Relaxed structures from a DFT study of interstitial H near the interface of amorphous HfO2 on amorphous Al2O3

They can include metastable forms and reference structures, such as a clean host or a free molecule. Learned potentials proposed many of the starting structures, and made any amorphous part.

A periodic cell (Al52HHf40O158, charge -1), relaxed in r2SCAN:
251
Lattice="11 0 0 0 11 0 0 0 23.3476" pbc="T T T"
O 6.617 2.783 0.005
Al 7.81 5.734 0.009
Al 3.355 7.143 0.025
O 0.77 4.506 0.147
H 9.859 0.954 0.187
Hf 0.081 6.537 0.279
Hf 1.253 9.476 0.277
Hf 4.723 2.273 0.445
O 9.564 3.209 0.492
O 3.802 5.427 0.517
O 2.463 0.159 0.562
O 7.103 7.264 0.587
Hf 8.222 1.745 0.727
Hf 4.509 9.992 1.011
Hf 8.072 8.92 1.084
O 1.781 7.593 1.169
O 10.023 8.161 1.175
O 4.424 7.804 1.365
O 0.971 1.917 1.615
O 7.453 5.021 1.619
O 8.503 10.905 1.592
O 6.279 9.766 1.84
Hf 5.37 5.801 1.866
O 4.431 1.123 2.031
O 5.046 3.746 1.986
O 10.17 5.596 2.025
Hf 0.039 3.733 2.124
O 0.816 9.896 2.279
O 7.08 1.757 2.64
Hf 2.323 0.713 2.732
O 3.392 9.913 2.687
O 1.61 4.384 3.048
Hf 2.89 7.962 3.08
Hf 10.635 8.395 3.144
O 8.429 8.987 3.193
O 3.889 6.238 3.337
Hf 8.446 5.252 3.35
Hf 7.36 10.876 3.36
O 9.536 3.455 3.542
O 6.573 6.445 3.532
Hf 5.284 2.598 3.656
O 1.137 7.218 3.683
O 3.455 1.806 4.131
O 9.43 6.949 4.19
O 7.072 3.955 4.349
O 1.224 0.843 4.42
O 8.931 0.529 4.524
O 4.497 4.187 4.627
Hf 2.601 5.1 4.595
Hf 7.457 7.912 4.75
O 6.338 9.716 4.751
Hf 8.364 2.488 5.04
O 3.212 8.453 4.989
O 10.759 9.164 4.998
O 6.419 1.552 5.184
Hf 10.744 0.11 5.488
O 1.875 3.48 5.567
Hf 5.718 5.526 5.624
O 7.756 6.018 5.745
O 5.754 7.549 5.907
O 1.343 6.039 6.027
Hf 4.638 9.253 6.022
O 4.153 0.233 6.085
Hf 2.611 1.603 6.084
O 10.062 5.073 6.122
Hf 10.538 7.166 6.068
O 10.28 2.078 6.19
O 8.574 8.585 6.241
O 3.821 5.783 6.514
O 1.403 0.011 6.825
O 8.103 3.163 6.904
O 4.298 2.788 6.985
Hf 0.628 4.115 7.016
Hf 5.628 1.225 7.184
O 0.919 8.197 7.313
O 9.887 10.62 7.423
O 7.707 0.818 7.525
O 6.283 4.986 7.514
Hf 8.424 5.098 7.48
Hf 2.561 6.936 7.644
Hf 7.907 9.828 7.578
O 5.864 10.105 7.692
O 1.588 2.416 7.84
O 9.607 6.905 7.854
O 3.695 8.678 7.854
Hf 9.407 1.791 8.081
O 10.06 3.802 8.421
O 1.485 5.334 8.401
Hf 0.637 9.922 8.355
Hf 4.833 4.043 8.565
O 3.855 0.783 8.673
O 5.967 2.38 8.902
O 4.096 5.907 9.29
O 10.984 0.815 9.376
O 8.373 9.229 9.366
Hf 4.275 9.924 9.419
O 8.363 5.479 9.536
Hf 2.199 1.652 9.612
O 3.169 3.513 9.688
O 2.11 10.334 9.745
O 2.206 7.31 9.94
Hf 9.417 7.326 9.855
O 10.974 8.684 9.917
O 8.841 2.183 9.994
O 5.784 8.454 10.02
Hf 2.166 5.236 10.293
O 5.851 10.957 10.415
Hf 9.568 4.051 10.515
O 0.765 3.793 10.558
O 5.601 4.003 10.782
Hf 5.577 1.918 10.855
Hf 4.525 7.131 10.862
O 10.518 6.051 11.004
Hf 7.237 9.608 11.064
O 3.629 8.953 11.233
Hf 10.184 0.84 11.292
O 3.705 1.495 11.253
Hf 1.511 8.886 11.346
O 8.364 7.867 11.492
O 1.27 1.452 11.591
O 8.241 0.271 11.767
O 8.24 4.44 12.043
Al 6.505 4.755 12.047
O 3.199 5.946 12.008
O 6.128 6.5 12.024
O 10.149 2.697 12.115
O 10.963 10.109 12.107
Al 0.855 3.181 12.227
Al 2.726 1.217 12.733
O 6.451 2.08 12.684
Al 10.734 6.277 12.763
O 1.105 7.45 12.829
Al 7.472 7.331 12.973
O 6.822 9.096 12.998
O 0.625 4.778 13.103
O 2.114 10.455 13.201
Al 8.109 1.334 13.319
O 2.233 2.922 13.355
O 9.062 6.341 13.559
Al 2.731 6.608 13.625
O 4.22 0.656 13.674
O 9.81 0.726 13.687
O 6.577 4.604 13.844
Al 0.326 10.663 13.875
Al 8.364 4.547 13.966
O 3.52 8.199 13.988
Al 5.609 1.558 14.192
O 8.622 2.811 14.29
Al 3.553 10.015 14.256
O 7.007 0.483 14.516
O 4.364 5.88 14.473
Al 1.518 4.088 14.68
O 6.742 7.299 14.74
Al 6.825 9.72 14.665
O 0.867 1.201 14.873
Al 10.216 2.116 14.906
Al 4.882 7.545 15.009
Al 5.385 4.635 15.122
O 1.944 5.839 15.076
O 10.827 9.641 15.24
O 10.828 3.809 15.342
O 5.165 9.492 15.28
O 5.205 2.837 15.363
O 8.23 9.177 15.597
O 8.42 5.212 15.784
O 3.015 10.759 15.781
Al 8.207 7.302 15.878
Al 2.185 1.326 16.046
O 2.393 3.186 15.988
O 9.98 7.085 16.219
O 9.657 1.215 16.319
Al 10.249 5.187 16.433
Al 9.33 10.414 16.353
Al 0.05 8.462 16.546
O 4.287 7.359 16.675
Al 2.284 6.267 16.817
O 5.854 4.925 16.869
Al 4.325 10.285 16.986
Al 5.49 2.398 17.124
O 5.269 0.727 17.193
O 1.619 7.926 17.184
O 7.227 2.858 17.303
Al 7.638 4.66 17.318
O 0.732 5.506 17.349
Al 8.486 1.659 17.525
O 7.367 7.2 17.484
O 7.992 10.979 17.551
O 2.508 1.544 17.749
O 10.334 9.712 17.671
Al 2.545 3.385 17.78
Al 5.609 7.617 17.799
O 9.583 4.384 17.919
O 3.205 5.17 17.888
O 5.538 9.337 18.013
O 2.971 10.067 18.22
O 4.428 3.161 18.403
Al 4.918 4.977 18.457
Al 2.11 8.667 18.723
Al 6.895 10.237 18.669
O 1.174 3.547 18.945
Al 0.17 5.065 19.033
O 9.067 2.081 19.095
O 7.624 5.143 19.055
O 5.319 6.589 19.166
Al 2.707 0.507 19.267
Al 8.049 7 19.253
Al 10.676 10.402 19.303
O 0.872 0.648 19.536
O 9.772 6.865 19.489
O 7.76 8.92 19.501
Al 8.828 3.857 19.58
O 0.667 8.998 19.707
O 6.643 0.48 19.949
O 1.159 6.264 19.957
O 3.081 7.94 19.968
Al 1.013 2.312 20.2
O 2.771 2.001 20.295
O 5.383 4.443 20.265
Al 4.017 3.209 20.399
Al 8.184 1.292 20.486
O 10.278 4.258 20.53
Al 0.028 7.544 20.483
O 9.46 10.924 20.46
O 3.821 10.655 20.55
Al 2.73 6.317 20.787
O 7.892 3.075 20.897
Al 5.78 6.109 20.969
O 7.301 7.036 20.957
O 3.014 4.532 21.113
Al 4.051 8.901 21.143
Al 7.369 8.775 21.226
Al 5.348 0.316 21.258
O 5.119 2.246 21.423
O 5.753 9.408 21.498
Al 6.428 3.498 21.687
O 4.38 6.98 21.716
O 0.464 2.435 21.902
O 8.02 0.889 22.228
O 0.124 8.023 22.194
Al 10.363 3.905 22.347
Al 9.554 10.871 22.262
O 6.461 5.13 22.382
O 1.993 6.334 22.435
O 8.512 9.349 22.473
O 0.351 10.834 22.535
O 9.467 5.594 22.71
O 3.187 8.961 22.787
Al 2.531 4.553 22.893
O 5.156 0.38 23.044
Al 1.375 1.509 23.221
O 2.851 2.784 23.207

A periodic cell (Al52HHf40O158, charge +1), relaxed in HSE06:
251
Lattice="11 0 0 0 11 0 0 0 23.3476" pbc="T T T"
Al 3.391 7.109 0.069
O 0.74 4.509 0.17
Hf 0.073 6.543 0.29
Hf 1.243 9.455 0.347
Hf 4.692 2.199 0.378
O 7.167 7.461 0.353
O 9.64 3.121 0.514
O 2.42 0.147 0.584
O 3.708 5.395 0.647
H 6.19 7.527 0.606
Hf 8.168 1.86 0.763
Hf 4.559 9.926 1.002
Hf 8.177 9.15 1.05
O 1.805 7.596 1.219
O 4.724 7.74 1.163
O 10.059 8.265 1.167
O 8.704 0.039 1.466
O 7.362 5.171 1.592
O 0.984 1.933 1.705
O 6.39 9.877 1.779
O 5.06 3.599 1.887
O 4.431 1.087 2.011
O 10.144 5.637 2.025
Hf 0.037 3.773 2.157
Hf 5.042 5.593 2.224
O 0.953 9.739 2.432
O 7.041 1.746 2.557
O 3.478 9.915 2.686
Hf 2.407 0.759 2.755
O 1.582 4.449 3.068
Hf 10.465 8.424 3.201
O 8.396 9.083 3.179
Hf 8.368 5.286 3.317
O 3.578 6.513 3.316
Hf 2.556 8.203 3.264
O 9.492 3.508 3.523
Hf 7.343 10.935 3.452
Hf 5.329 2.601 3.633
O 6.481 6.45 3.57
O 0.91 7.235 3.862
O 3.501 1.919 4.123
O 4.554 4.487 4.214
O 9.286 6.985 4.165
O 7.042 3.937 4.333
O 8.989 0.591 4.462
O 1.321 0.84 4.455
Hf 2.526 5.209 4.618
Hf 7.38 7.938 4.748
O 6.274 9.738 4.701
O 10.67 9.22 5.025
O 6.504 1.476 5.06
Hf 8.408 2.523 5.057
O 3.047 8.594 5.129
Hf 10.786 0.16 5.513
O 1.906 3.539 5.574
Hf 5.698 5.556 5.668
O 7.703 6.05 5.764
O 5.68 7.576 5.879
O 4.179 0.292 6.053
Hf 2.636 1.656 6.101
O 10.059 5.12 6.125
O 1.323 6.066 6.087
Hf 10.548 7.202 6.07
Hf 4.603 9.304 6.06
O 10.284 2.109 6.183
O 8.481 8.631 6.226
O 3.788 5.795 6.452
O 1.408 0.054 6.847
O 4.423 2.873 6.884
O 8.096 3.199 6.899
Hf 0.636 4.147 7.039
Hf 5.643 1.247 7.204
O 0.913 8.221 7.324
O 9.892 10.649 7.418
O 7.714 0.845 7.493
Hf 8.428 5.141 7.489
O 6.283 5.039 7.554
Hf 7.92 9.856 7.609
Hf 2.552 6.975 7.678
O 5.87 10.129 7.664
O 1.628 2.456 7.822
O 9.584 6.963 7.841
O 3.707 8.703 7.881
Hf 9.409 1.82 8.099
O 10.066 3.818 8.416
O 1.504 5.349 8.414
Hf 0.639 9.957 8.382
O 3.87 0.817 8.621
Hf 4.879 4.058 8.62
O 5.975 2.372 8.916
O 4.121 5.914 9.301
O 10.994 0.843 9.369
O 8.395 9.252 9.389
Hf 4.281 9.958 9.444
O 8.395 5.503 9.532
Hf 2.207 1.672 9.618
O 3.192 3.523 9.677
O 2.127 10.372 9.742
O 2.229 7.318 9.92
Hf 9.432 7.346 9.868
O 10.999 8.7 9.924
O 8.859 2.199 9.993
O 5.783 8.487 10.022
Hf 2.195 5.245 10.303
O 5.87 10.972 10.4
Hf 9.586 4.074 10.532
O 0.796 3.801 10.559
O 5.622 3.999 10.776
Hf 5.591 1.913 10.879
Hf 4.538 7.156 10.869
O 10.521 6.056 11.015
Hf 7.247 9.614 11.082
O 3.709 1.482 11.232
O 3.629 8.972 11.229
Hf 10.19 0.86 11.309
Hf 1.519 8.899 11.369
O 8.374 7.876 11.496
O 1.283 1.46 11.585
O 8.244 0.286 11.766
O 8.24 4.44 12.04
O 3.214 5.969 12.005
O 6.14 6.503 12.014
O 10.168 2.72 12.107
Al 6.512 4.761 12.052
O 10.984 10.128 12.103
Al 0.874 3.186 12.23
Al 2.735 1.211 12.73
O 6.455 2.078 12.697
Al 10.744 6.274 12.776
O 1.112 7.452 12.825
Al 7.484 7.326 12.976
O 6.833 9.09 13.001
O 0.648 4.78 13.104
O 2.124 10.457 13.211
Al 8.11 1.33 13.33
O 2.24 2.911 13.36
O 4.238 0.646 13.648
O 9.065 6.33 13.561
Al 2.743 6.605 13.636
O 9.826 0.743 13.661
O 6.572 4.596 13.842
Al 0.336 10.672 13.873
Al 8.36 4.542 13.969
O 3.534 8.197 13.996
Al 5.618 1.541 14.197
O 8.625 2.808 14.284
Al 3.57 10.019 14.266
O 7.013 0.467 14.519
O 4.364 5.868 14.477
Al 1.514 4.081 14.683
O 6.749 7.301 14.736
Al 6.828 9.701 14.67
O 0.861 1.196 14.882
Al 10.216 2.115 14.903
Al 4.888 7.533 15.018
Al 5.378 4.612 15.12
O 1.941 5.832 15.077
O 10.817 9.628 15.202
O 10.824 3.805 15.342
O 5.17 9.499 15.292
O 5.218 2.804 15.382
O 8.224 9.166 15.614
O 8.414 5.195 15.792
O 3.062 10.802 15.784
Al 8.209 7.286 15.876
Al 2.182 1.335 16.042
O 2.387 3.185 15.994
O 9.981 7.066 16.199
O 9.637 1.201 16.302
Al 9.324 10.403 16.339
Al 10.236 5.173 16.438
Al 0.058 8.442 16.493
O 4.319 7.344 16.681
Al 2.25 6.241 16.815
O 5.837 4.882 16.871
Al 4.349 10.297 16.998
Al 5.498 2.399 17.151
O 1.621 7.909 17.162
O 5.292 0.727 17.32
Al 7.62 4.665 17.328
O 7.24 2.85 17.357
O 0.709 5.495 17.37
Al 8.507 1.653 17.543
O 7.371 7.151 17.48
O 10.358 9.688 17.617
O 8.019 10.973 17.594
O 2.457 1.537 17.753
Al 2.514 3.377 17.785
Al 5.628 7.613 17.803
O 9.575 4.381 17.938
O 3.172 5.166 17.893
O 5.545 9.332 18.021
O 2.972 10.052 18.21
O 4.386 3.157 18.4
Al 4.878 4.974 18.432
Al 2.127 8.64 18.698
Al 6.895 10.237 18.684
O 1.158 3.542 18.977
O 9.136 2.055 19.109
Al 0.142 5.053 19.051
O 7.611 5.128 19.07
Al 2.688 0.492 19.249
O 5.307 6.572 19.159
Al 10.71 10.366 19.209
Al 8.043 6.968 19.253
O 9.762 6.852 19.522
O 7.706 8.866 19.486
O 0.868 0.614 19.572
Al 8.806 3.834 19.57
O 0.677 8.972 19.677
O 1.129 6.226 20.015
O 3.048 7.904 19.981
O 6.717 0.407 20.088
Al 1.006 2.289 20.21
O 5.335 4.421 20.247
O 2.755 1.975 20.29
Al 3.969 3.202 20.383
O 9.473 10.808 20.352
Al 8.269 1.282 20.496
Al 0.031 7.542 20.481
O 10.233 4.231 20.563
O 3.777 10.618 20.554
O 7.809 3.021 20.819
Al 2.705 6.29 20.826
Al 5.747 6.085 20.93
O 7.281 6.995 20.958
Al 5.294 0.267 21.233
O 2.992 4.507 21.17
Al 7.296 8.727 21.193
Al 3.997 8.863 21.156
O 5.059 2.221 21.421
O 5.692 9.348 21.505
Al 6.374 3.489 21.609
O 4.341 6.923 21.723
O 0.476 2.416 21.927
Al 9.619 10.687 22.08
O 0.132 8.079 22.206
O 8.533 1.048 22.284
Al 10.371 3.889 22.35
O 6.435 5.101 22.336
O 8.46 9.377 22.387
O 1.977 6.331 22.487
O 9.438 5.591 22.76
O 3.159 8.942 22.825
Al 2.503 4.539 22.933
O 0.13 10.944 22.902
O 5.18 0.322 23.021
Al 1.335 1.535 23.303
O 6.613 2.724 23.268
O 2.818 2.768 23.258
Al 7.737 5.762 23.301

A periodic cell (Al104HHf80O316, charge +1), relaxed in HSE06:
501
Lattice="11 11 0 -11 11 0 0 0 23.3476" pbc="T T T"
Al 3.306 7.154 0.016
Al 3.397 18.128 0.066
O 0.733 4.519 0.166
O 0.766 15.517 0.154
Hf 0.029 6.552 0.259
Hf 1.209 9.509 0.323
Hf 0.091 17.553 0.27
O -3.835 7.461 0.366
Hf 4.693 13.188 0.374
Hf -6.307 13.299 0.431
Hf 1.23 20.468 0.355
O -1.356 3.076 0.525
O 3.749 5.447 0.527
O 2.42 11.18 0.513
O -1.326 14.117 0.497
O 7.144 7.268 0.602
H -4.814 7.543 0.611
O -8.59 11.158 0.582
O 3.735 16.411 0.643
Hf 8.165 12.808 0.779
Hf -2.829 12.895 0.782
Hf -6.433 9.944 0.969
Hf 4.517 9.973 0.992
O -6.286 7.787 1.148
Hf 8.061 8.954 1.057
Hf -2.811 9.148 1.085
O -0.918 19.27 1.145
O 1.731 7.621 1.166
O -0.97 8.216 1.173
O 1.821 18.597 1.202
O 4.417 7.809 1.337
O 8.606 10.971 1.486
O -2.312 11.056 1.452
O -3.663 5.171 1.622
O -3.525 15.976 1.554
O 0.99 1.94 1.71
O 0.993 12.948 1.67
O 6.326 9.815 1.795
O -4.615 9.89 1.788
Hf 5.338 5.816 1.854
O 5.049 14.566 1.894
O -0.871 5.615 2.02
O 4.405 12.037 1.975
O -6.585 12.199 2.03
O -5.935 14.768 1.954
O -0.813 16.66 2.013
Hf 0.069 14.777 2.137
Hf 0.048 3.777 2.17
Hf 5.071 16.557 2.225
O 0.825 9.91 2.314
O 0.983 20.718 2.439
O 3.367 9.898 2.628
O 7.031 12.732 2.583
O -3.942 12.768 2.577
O -7.486 9.953 2.664
Hf 2.352 11.725 2.729
Hf -8.595 11.764 2.769
O 1.619 15.442 3.044
O 1.595 4.427 3.092
Hf 2.867 7.967 3.071
Hf -0.361 8.411 3.168
O 8.412 9.012 3.16
O -2.561 9.102 3.185
Hf 2.61 19.217 3.229
Hf -0.499 19.353 3.174
Hf -2.605 5.292 3.343
O 3.869 6.251 3.314
Hf -2.593 16.255 3.296
O 3.625 17.522 3.307
Hf -3.644 10.943 3.444
Hf 7.383 10.887 3.384
O -1.503 3.505 3.538
O -1.457 14.489 3.514
O -4.416 17.439 3.485
O -4.501 6.47 3.579
Hf -5.693 13.642 3.65
O 1.12 7.235 3.706
Hf 5.326 13.587 3.656
O 0.992 18.199 3.828
O 3.5 12.883 4.102
O -1.622 6.995 4.159
O -7.503 12.851 4.16
O 4.564 15.488 4.2
O -1.661 17.945 4.193
O 7.045 14.936 4.333
O -3.901 14.956 4.332
O 1.295 11.868 4.445
O -2.012 11.588 4.478
O 8.982 11.568 4.462
O -9.703 11.827 4.45
Hf 2.619 5.124 4.636
O -6.476 15.226 4.623
Hf 2.512 16.257 4.594
Hf 7.412 7.907 4.748
Hf -3.557 7.953 4.733
O -4.677 9.749 4.728
O 6.325 9.728 4.699
O 3.206 8.518 4.945
O -0.251 9.185 5.006
O -0.305 20.187 4.989
O -7.91 8.611 5.097
O -4.505 12.515 5.094
O 6.485 12.501 5.107
Hf -2.586 13.528 5.055
Hf 8.398 13.502 5.055
Hf -0.215 11.135 5.496
Hf 10.78 11.127 5.499
O 1.898 3.499 5.593
Hf -5.284 5.579 5.633
O 1.931 14.561 5.562
O -3.251 6.034 5.721
Hf -5.301 16.535 5.694
O -3.294 17.052 5.798
O -5.251 7.591 5.898
O 5.712 7.569 5.858
O 1.335 6.054 6.049
Hf 4.619 9.286 6.01
O -0.935 5.103 6.135
Hf -0.462 7.187 6.081
Hf -6.367 9.291 6.067
O -6.806 11.271 6.092
O 4.171 11.278 6.053
Hf -8.36 12.629 6.126
Hf 2.632 12.652 6.068
O -0.949 16.097 6.133
O 1.304 17.067 6.084
Hf -0.484 18.194 6.084
O -0.727 2.081 6.179
O -2.456 8.614 6.228
O 8.53 8.608 6.223
O -0.699 13.1 6.188
O 3.795 16.836 6.41
O 3.8 5.844 6.491
O -9.592 11.031 6.847
O 1.415 11.038 6.827
O -2.9 3.184 6.9
O 4.418 13.865 6.879
O -2.894 14.176 6.912
Hf 0.64 4.137 7.037
O -6.639 13.81 7.013
Hf 0.641 15.132 7.02
Hf -5.347 12.237 7.216
Hf 5.649 12.235 7.183
O 0.914 8.212 7.315
O 0.907 19.214 7.324
O -1.097 10.636 7.409
O 9.894 10.629 7.415
O -4.711 5.043 7.519
Hf -2.568 5.121 7.483
O -3.272 11.825 7.511
O 7.722 11.827 7.5
Hf -2.574 16.117 7.497
Hf -3.069 9.839 7.601
Hf 7.92 9.837 7.591
O -4.728 15.991 7.561
Hf 2.547 6.962 7.67
O -5.116 10.116 7.69
O 5.877 10.116 7.656
Hf 2.542 17.967 7.662
O 1.601 2.432 7.848
O -1.413 6.943 7.848
O 3.693 8.704 7.833
O 1.635 13.439 7.808
O -7.286 8.684 7.875
O -1.417 17.938 7.859
Hf -1.583 1.802 8.093
Hf -1.575 12.808 8.093
O -0.936 3.805 8.415
O 1.495 5.345 8.415
Hf 0.65 9.949 8.365
O -0.923 14.809 8.424
O 1.53 16.321 8.396
Hf 0.635 20.944 8.382
O 3.884 11.808 8.63
Hf 4.89 15.047 8.592
O -7.133 11.781 8.668
Hf -6.121 15.024 8.664
O 5.986 13.371 8.901
O -5.004 13.34 8.953
O 4.119 5.892 9.323
O 4.138 16.901 9.295
O -0.012 0.815 9.377
O -2.602 9.243 9.386
O 8.383 9.237 9.379
Hf -6.719 9.927 9.45
Hf 4.285 9.939 9.412
O 0.005 11.829 9.363
O -2.605 5.489 9.531
O -2.616 16.484 9.541
Hf -8.788 12.654 9.628
Hf 2.22 12.66 9.602
O 3.173 3.511 9.702
O 2.135 10.36 9.729
O 3.21 14.508 9.658
O -8.88 10.339 9.755
Hf -1.565 7.335 9.868
O 2.239 7.316 9.925
O 0.003 8.692 9.915
Hf -1.579 18.333 9.874
O 2.218 18.296 9.905
O -0.012 19.683 9.927
O -2.136 2.186 9.994
O -5.202 8.461 10.028
O 5.777 8.469 10.011
O -2.12 13.183 9.997
Hf 2.185 5.239 10.305
Hf 2.216 16.23 10.285
O -5.148 10.938 10.441
O 5.864 10.961 10.395
Hf -1.414 4.058 10.527
Hf -1.41 15.065 10.531
O 0.779 3.802 10.569
O 0.805 14.808 10.562
O -5.389 14.974 10.8
O 5.631 14.994 10.774
Hf -6.441 7.129 10.87
Hf 4.527 7.149 10.874
Hf -5.405 12.882 10.903
Hf 5.591 12.907 10.861
O -0.474 6.054 11.015
O -0.495 17.048 11.024
Hf -3.744 9.602 11.085
Hf 7.238 9.607 11.072
O -7.37 8.933 11.23
O 3.63 8.973 11.224
O 3.711 12.49 11.232
Hf -0.809 0.844 11.309
Hf -0.805 11.86 11.3
O -7.291 12.482 11.254
Hf 1.521 8.896 11.358
Hf 1.517 19.878 11.356
O -2.619 7.864 11.5
O -2.637 18.872 11.497
O 1.282 1.454 11.59
O 1.286 12.458 11.575
O -2.755 11.281 11.767
O 8.246 11.27 11.766
O -2.75 4.432 12.046
O 3.203 5.962 12.012
O -4.849 6.488 12.024
O 6.134 6.492 12.016
O -2.762 15.428 12.044
O 3.218 16.957 12.003
O -0.837 2.702 12.113
Al -4.478 4.744 12.054
O -0.015 10.125 12.099
O -0.825 13.716 12.109
Al -4.49 15.751 12.057
O -0.01 21.114 12.109
Al 0.866 3.179 12.234
Al 0.879 14.184 12.227
Al -8.266 12.209 12.742
Al 2.738 12.21 12.722
O -4.537 13.071 12.716
O 6.46 13.073 12.684
Al -0.257 6.27 12.774
O 1.109 7.45 12.825
Al -0.258 17.265 12.778
O 1.114 18.439 12.826
Al -3.508 7.315 12.982
O -4.155 9.08 13.008
O 6.821 9.086 12.995
Al -3.525 18.321 12.973
O 0.639 4.774 13.11
O 0.643 15.772 13.112
O -8.872 10.457 13.222
O 2.123 10.462 13.213
Al -2.886 12.323 13.334
Al 8.114 12.323 13.324
O 2.231 2.907 13.368
O 2.24 13.904 13.361
O -1.933 6.322 13.567
Al 2.735 6.606 13.636
O 4.242 11.644 13.64
O -1.939 17.328 13.562
Al 2.743 17.602 13.63
O -6.758 11.644 13.662
O -1.173 11.74 13.665
O 9.825 11.729 13.671
O -4.422 4.585 13.846
O -4.429 15.593 13.848
Al -10.661 10.664 13.876
Al 0.333 10.67 13.871
Al -2.633 4.533 13.972
O -7.467 8.193 14.003
O 3.53 8.198 13.995
Al -2.64 15.537 13.967
Al -5.378 12.537 14.212
Al 5.622 12.541 14.184
O -2.376 2.798 14.288
Al -7.429 10.016 14.274
Al 3.572 10.021 14.26
O -2.372 13.805 14.288
O 4.362 5.87 14.478
O -3.981 11.46 14.53
O 7.012 11.464 14.512
O 4.37 16.864 14.481
Al 1.509 4.08 14.685
O -4.25 7.294 14.744
O 6.746 7.301 14.734
Al -4.172 9.695 14.674
Al 6.826 9.698 14.663
Al 1.513 15.081 14.681
O 0.861 1.192 14.888
Al -0.786 2.106 14.906
O 0.856 12.194 14.889
Al -0.785 13.112 14.908
Al -6.112 7.528 15.023
Al 4.885 7.534 15.017
O 1.939 5.83 15.077
Al -5.624 15.614 15.123
Al 5.385 15.607 15.123
O 1.946 16.831 15.075
O -0.19 9.627 15.201
O -0.18 20.626 15.211
O -0.181 3.799 15.344
O -5.83 9.495 15.296
O 5.169 9.498 15.288
O -0.174 14.802 15.349
O -5.785 13.809 15.386
O 5.227 13.797 15.382
O -2.781 9.163 15.625
O 8.223 9.166 15.609
O -2.586 5.187 15.802
O -7.939 10.803 15.789
O 3.068 10.811 15.775
O -2.585 16.196 15.788
Al -2.799 7.286 15.892
Al -2.791 18.285 15.871
O 2.385 3.188 15.998
Al -8.818 12.337 16.047
Al 2.185 12.34 16.034
O 2.396 14.188 15.986
O -1.027 7.064 16.206
O -1.02 18.069 16.2
Al -1.687 10.406 16.347
Al 9.327 10.4 16.341
O -1.373 12.201 16.308
O 9.642 12.199 16.312
Al -0.768 5.167 16.439
Al -0.763 16.176 16.436
Al 0.045 8.444 16.492
Al 0.057 19.442 16.503
O -6.683 7.343 16.686
O 4.314 7.343 16.68
Al 2.248 6.243 16.815
Al 2.258 17.246 16.811
O -5.167 15.886 16.875
O 5.846 15.875 16.873
Al -6.653 10.307 17.004
Al 4.345 10.3 16.994
O 1.609 7.909 17.151
Al -5.505 13.412 17.156
Al 5.506 13.394 17.152
O 1.626 18.914 17.159
Al -3.374 4.652 17.337
O -5.71 11.738 17.314
O 5.299 11.722 17.329
Al -3.38 15.671 17.323
O 0.709 5.486 17.361
O 7.247 13.841 17.369
O -3.763 13.857 17.352
O 0.713 16.504 17.362
O -3.639 7.162 17.492
Al -2.505 12.654 17.547
O -3.633 18.149 17.472
O -0.651 9.691 17.619
O -2.991 10.974 17.607
O 8.02 10.968 17.593
Al 8.516 12.645 17.557
O -0.646 20.689 17.627
O 2.468 12.542 17.743
Al 2.515 3.383 17.79
Al -5.381 7.623 17.813
Al 5.625 7.615 17.8
O -8.534 12.543 17.757
Al 2.529 14.381 17.777
O -1.42 4.368 17.945
O 3.173 5.173 17.9
O -1.424 15.389 17.933
O 3.182 16.166 17.885
O -5.464 9.342 18.029
O 5.534 9.333 18.013
O -8.03 10.063 18.214
O 2.959 10.06 18.195
Al 4.883 4.987 18.444
O -6.608 14.17 18.413
O 4.395 14.158 18.395
Al 4.888 15.973 18.433
Al 2.109 8.651 18.682
Al -4.118 10.249 18.706
Al 6.883 10.241 18.675
Al 2.131 19.646 18.695
O 1.155 3.538 18.974
Al 0.14 5.043 19.043
O 1.166 14.547 18.955
Al 0.152 16.055 19.04
O -1.855 2.037 19.127
O -3.384 5.121 19.075
O -1.882 13.069 19.111
O -3.391 16.132 19.063
O -5.692 6.57 19.162
O 5.314 6.586 19.165
Al -0.304 10.38 19.213
Al 2.686 11.501 19.239
Al -0.294 21.364 19.227
Al -2.981 6.973 19.267
Al -8.312 11.501 19.256
Al -2.968 17.966 19.254
O -1.263 6.867 19.511
O -3.328 8.873 19.515
O 7.684 8.855 19.473
O -1.247 17.861 19.518
Al -2.188 3.825 19.585
O -10.136 11.618 19.575
O 0.862 11.628 19.553
Al -2.19 14.847 19.567
O 0.668 8.986 19.673
O 0.683 19.972 19.672
O 3.041 7.912 19.949
O 1.112 6.245 19.975
O 1.136 17.235 20
O 3.062 18.919 19.974
O -4.301 11.431 20.097
O 6.723 11.408 20.078
Al 1.003 2.293 20.218
Al 1.008 13.302 20.192
O 5.351 15.416 20.245
O -1.548 10.825 20.35
O -8.246 12.985 20.293
O 2.756 12.987 20.277
O -5.665 15.448 20.264
O 9.47 10.767 20.389
Al -7.033 14.217 20.384
Al 3.977 14.207 20.383
Al 0.008 7.553 20.462
O 3.775 10.635 20.529
Al -2.749 12.305 20.505
Al 8.281 12.259 20.517
O -0.749 15.231 20.541
Al 0.029 18.544 20.471
O -0.757 4.228 20.569
O -7.213 10.637 20.553
Al 2.684 6.303 20.789
O 7.83 14.009 20.843
O -3.187 14.055 20.83
Al 2.713 17.307 20.816
Al -5.259 6.077 20.943
Al 5.73 6.106 20.961
O -3.735 6.996 20.972
O -3.721 17.989 20.979
O 2.973 4.527 21.135
Al 3.981 8.877 21.129
Al -3.725 8.729 21.229
Al 7.272 8.725 21.175
Al -7.004 8.885 21.161
Al 5.297 11.27 21.217
O 3.006 15.525 21.154
Al -5.717 11.313 21.262
O 5.066 13.222 21.414
O -5.939 13.254 21.421
O 5.675 9.353 21.47
O -5.319 9.379 21.566
Al -4.628 14.511 21.621
Al 6.387 14.478 21.624
O -6.653 6.938 21.72
O 4.319 6.963 21.712
O 0.476 2.41 21.933
O 0.49 13.435 21.903
Al 9.577 10.62 22.13
Al -1.42 10.703 22.082
O 0.07 8.079 22.18
O 0.125 19.083 22.185
O 8.505 12 22.298
O -2.495 12.07 22.288
Al -0.609 14.898 22.337
Al -0.643 3.871 22.367
O -4.58 5.091 22.352
O 1.931 6.345 22.439
O 8.4 9.313 22.416
O -2.557 9.386 22.407
O -4.589 16.118 22.383
O 1.992 17.343 22.473
O -1.524 16.573 22.725
O -1.598 5.556 22.764
O -7.856 8.96 22.809
O 3.134 8.966 22.782
Al 2.493 4.565 22.905
O -10.906 10.934 22.926
O 0.108 10.97 22.854
Al 2.527 15.558 22.924
O 5.203 11.325 22.999
O -5.847 11.399 23.045
O 2.836 13.79 23.233
Al 1.338 1.548 23.314
Al -3.284 5.75 23.329
Al 1.348 12.567 23.271
O -4.388 13.749 23.279
O 6.621 13.709 23.282
O -8.185 13.803 23.253
Al -3.209 16.747 23.303
